Cu2TlIn5P4S4 (I-42m)

Cu2TlIn5P4S4 was modelled from CuIn3P2S2 (P-4m2; itself a constructed crystal) by replacing 16.7% of the In by Ga in an ordered pattern, then replacing Ga by Tl.

The geometry is from HSE06 (VASP, 500 eV cutoff) under symmetry constraints. Values from r2SCAN (VASP) and the machine-learned potential MACE-MPA-0 follow a separate relaxation.

Computing times, on virtual CPUs of a shared AMD EPYC server
Method | k-points | One run
HSE06 (VASP) | 2×2×2 | 14 min on 16 CPUs
r2SCAN (VASP) | 4×4×4 | 4.7 min on 16 CPUs
r2SCAN-L (VASP) | 4×4×4 | 7.4 min on 6 CPUs
MACE-MPA-0 | n/a | under 1 s on 1 CPU
One run is the wall time to compute the 16-atom cell from scratch, at fixed geometry with those k-points, plus any analysis of its bands, orbitals and charges, which differs between methods. Semilocal runs correct the energies, forces and stresses of HSE06 (VASP) for a coarse k-mesh, and a single run's time leaves them out.

Spin-orbit coupling is left out of the properties listed below, though the crystal holds Tl. The formation energy's elemental references include orthorhombic P and the S8 molecule. The HSE06 k-mesh is coarse, which can put its gap about 0.1 eV off.

Band gap (eV): HSE06 gives 0.90, r2SCAN gives 0.11
Formation energy (eV/atom): HSE06 gives −0.400, r2SCAN gives −0.426, MACE-MPA-0 gives −0.284
Volume per atom (Å³): HSE06 gives 23.70, r2SCAN gives 23.63, MACE-MPA-0 gives 24.45
Bulk modulus (GPa): MACE-MPA-0 gives 62

In HSE06 the valence edge is mainly Cu d and S p; the conduction edge is mainly In s and P s.

At 0 K, MACE-MPA-0 finds no imaginary vibration in a supercell of 64 atoms.

The crystal is tetragonal (I-42m). Its primitive cell in fractional coordinates:
a, b, c = 5.787, 5.787, 12.04 Å; α, β, γ = 103.91°, 103.91°, 90°
P 0.4357 0.9292 0.3649
P 0.9292 0.4357 0.3649
P 0.0643 0.0643 0.6351
P 0.5708 0.5708 0.6351
S 0.6966 0.198 0.8946
S 0.198 0.6966 0.8946
S 0.8034 0.8034 0.1054
S 0.302 0.302 0.1054
Cu 0.9996 0.9996 0.9991
Cu 0.5004 0.5004 0.0009
Tl 0.25 0.25 0.5
In 0.75 0.75 0.5
In 0.1167 0.6167 0.2334
In 0.6167 0.1167 0.2334
In 0.3833 0.8833 0.7666
In 0.8833 0.3833 0.7666